Relaxed structures: P21/m NbSe3(10-1) on P42/nmc HfO2(100)

1 cell of NbSe3(10-1) on 3 of HfO2(100), with [010] along [010]; the film is strained by +1.9% and −1.6% in the plane and −0.1% along its normal. The learned potential PET-MAD placed the film on the substrate, for up to three pairs of terminations. DFT then relaxed up to 6 Å on each side of the interface, with the rest of the substrate held and the rest of the film rigid, and the same atoms of each slab alone.

The interface (33 Hf, 12 Nb, 66 O and 36 Se atoms), relaxed in r2SCAN+rVV10:
147
Lattice="3.5642 0 0 0 15.4569 0 0 0 51.2" pbc="T T F"
O 1.782 0.911 6.878
O 1.781 3.343 6.944
O 1.782 6.063 6.878
O 1.781 8.495 6.944
O 1.782 11.215 6.878
O 1.781 13.647 6.944
Hf 3.564 2.046 7.218
Hf 3.564 7.199 7.218
Hf 3.564 12.351 7.218
Hf 1.782 4.676 8.483
Hf 1.782 9.829 8.483
Hf 1.782 14.981 8.483
O 0.001 0.693 8.73
O 0.001 5.846 8.73
O 0.001 10.998 8.73
O 3.563 3.313 8.777
O 3.563 8.465 8.777
O 3.563 13.618 8.777
O 1.78 4.135 10.543
O 1.78 9.288 10.543
O 1.78 14.44 10.543
O 1.782 1.568 10.699
Hf 0.002 2.522 10.71
O 1.782 6.72 10.699
Hf 0.002 7.675 10.71
O 1.782 11.872 10.699
Hf 0.002 12.827 10.71
Hf 1.782 0 12.383
O 0 1.038 12.383
O 0 3.615 12.383
Hf 1.782 5.152 12.383
O 0 6.191 12.383
O 0 8.767 12.383
Hf 1.782 10.305 12.383
O 0 11.343 12.383
O 0 13.919 12.383
O 1.782 1.538 14.165
Hf 0 2.576 14.165
O 1.782 4.114 14.165
O 1.782 6.69 14.165
Hf 0 7.729 14.165
O 1.782 9.266 14.165
O 1.782 11.843 14.165
Hf 0 12.881 14.165
O 1.782 14.419 14.165
Hf 1.782 0 15.947
O 0 1.038 15.947
O 0 3.615 15.947
Hf 1.782 5.152 15.947
O 0 6.191 15.947
O 0 8.767 15.947
Hf 1.782 10.305 15.947
O 0 11.343 15.947
O 0 13.919 15.947
O 1.782 1.538 17.729
Hf 0 2.576 17.729
O 1.782 4.114 17.729
O 1.782 6.69 17.729
Hf 0 7.729 17.729
O 1.782 9.266 17.729
O 1.782 11.843 17.729
Hf 0 12.881 17.729
O 1.782 14.419 17.729
Hf 1.782 0 19.511
O 0 1.038 19.511
O 0 3.615 19.511
Hf 1.782 5.152 19.511
O 0 6.191 19.511
O 0 8.767 19.511
Hf 1.782 10.305 19.511
O 0 11.343 19.511
O 0 13.919 19.511
O 1.782 1.561 21.233
Hf 0.001 2.536 21.211
O 1.782 6.714 21.207
Hf 0 7.674 21.201
O 1.782 11.868 21.185
Hf 3.564 12.817 21.179
O 1.782 9.277 21.343
O 1.784 14.438 21.322
O 1.781 4.132 21.351
O 3.563 3.373 23.132
O 3.563 8.513 23.124
O 0 11.043 23.096
O 0.002 13.678 23.068
O 0 0.77 23.165
O 3.562 5.907 23.166
Hf 1.783 15.068 23.315
Hf 1.78 4.739 23.398
Hf 1.782 9.847 23.377
Hf 0.001 12.374 24.594
Hf 3.563 2.135 24.723
Hf 3.562 7.255 24.717
O 1.786 13.682 24.822
O 1.78 3.395 24.943
O 1.78 8.552 24.934
O 1.781 0.946 24.998
O 1.78 6.106 25.012
O 1.783 11.26 24.957
Se 1.755 14.89 27.125
Se 3.543 4.87 27.76
Se 3.544 7.566 27.78
Se 3.543 1.992 27.895
Se 3.543 10.034 28.025
Se 1.756 13.02 28.593
Nb 3.538 14.949 29.051
Nb 1.761 3.552 29.19
Nb 1.761 8.664 29.469
Se 1.757 0.874 30.426
Se 1.761 6.103 30.407
Se 1.76 11.077 30.725
Se 3.542 3.575 31.157
Se 3.542 8.559 31.451
Se 3.541 13.783 31.515
Nb 3.543 6.002 32.388
Nb 3.541 11.128 32.686
Nb 1.759 15.145 32.905
Se 3.541 1.609 33.311
Se 1.762 4.64 33.805
Se 1.762 12.653 33.985
Se 1.758 7.068 34.083
Se 1.758 9.79 34.105
Se 3.543 15.291 34.885
Se 1.758 2.66 36.505
Se 3.544 8.146 37.276
Se 3.542 10.879 37.307
Se 3.541 5.288 37.396
Se 3.542 13.303 37.579
Se 1.761 0.88 38.072
Nb 3.541 2.803 38.486
Nb 1.759 6.816 38.697
Nb 1.759 11.947 39.001
Se 1.76 4.167 39.877
Se 1.762 9.392 39.901
Se 1.758 14.389 40.198
Se 3.54 6.862 40.661
Se 3.544 1.653 40.985
Se 3.54 11.861 40.956
Nb 3.543 9.303 41.879
Nb 3.541 14.433 42.162
Nb 1.759 3.013 42.378
Se 3.541 4.945 42.817
Se 1.76 7.933 43.278
Se 1.761 0.502 43.438
Se 1.761 10.409 43.536
Se 1.755 13.09 43.569
Se 3.542 3.132 44.354

The strained slab of P21/m NbSe3(10-1) alone (12 Nb and 36 Se atoms), relaxed in r2SCAN+rVV10:
48
Lattice="3.5642 0 0 0 15.4569 0 0 0 30.72" pbc="T T F"
Se 1.756 14.81 6.663
Se 3.539 4.856 7.495
Se 3.539 7.589 7.483
Se 3.538 1.974 7.591
Se 3.538 10.03 7.742
Se 1.757 13.001 8.187
Nb 3.538 14.941 8.658
Nb 1.756 3.502 8.88
Nb 1.756 8.661 9.172
Se 1.756 0.838 10.062
Se 1.758 6.095 10.082
Se 1.757 11.098 10.38
Se 3.539 3.556 10.85
Se 3.538 8.563 11.145
Se 3.538 13.78 11.166
Nb 3.54 6.003 12.054
Nb 3.539 11.129 12.352
Nb 1.756 15.147 12.571
Se 3.539 1.61 12.977
Se 1.76 4.642 13.471
Se 1.755 7.07 13.749
Se 1.759 12.655 13.651
Se 1.755 9.792 13.771
Se 3.54 15.293 14.551
Se 1.755 2.662 16.172
Se 3.541 8.148 16.942
Se 3.539 10.881 16.973
Se 3.538 5.29 17.062
Se 3.539 13.305 17.245
Se 1.758 0.881 17.738
Nb 3.538 2.805 18.152
Nb 1.757 6.818 18.363
Nb 1.756 11.949 18.667
Se 1.758 4.169 19.544
Se 1.759 9.393 19.567
Se 1.755 14.391 19.864
Se 3.538 6.864 20.328
Se 3.537 11.863 20.622
Se 3.541 1.654 20.651
Nb 3.541 9.305 21.545
Nb 3.538 14.435 21.828
Nb 1.756 3.015 22.044
Se 3.538 4.947 22.483
Se 1.758 7.934 22.944
Se 1.758 0.504 23.104
Se 1.758 10.411 23.202
Se 1.752 13.091 23.235
Se 3.54 3.133 24.02
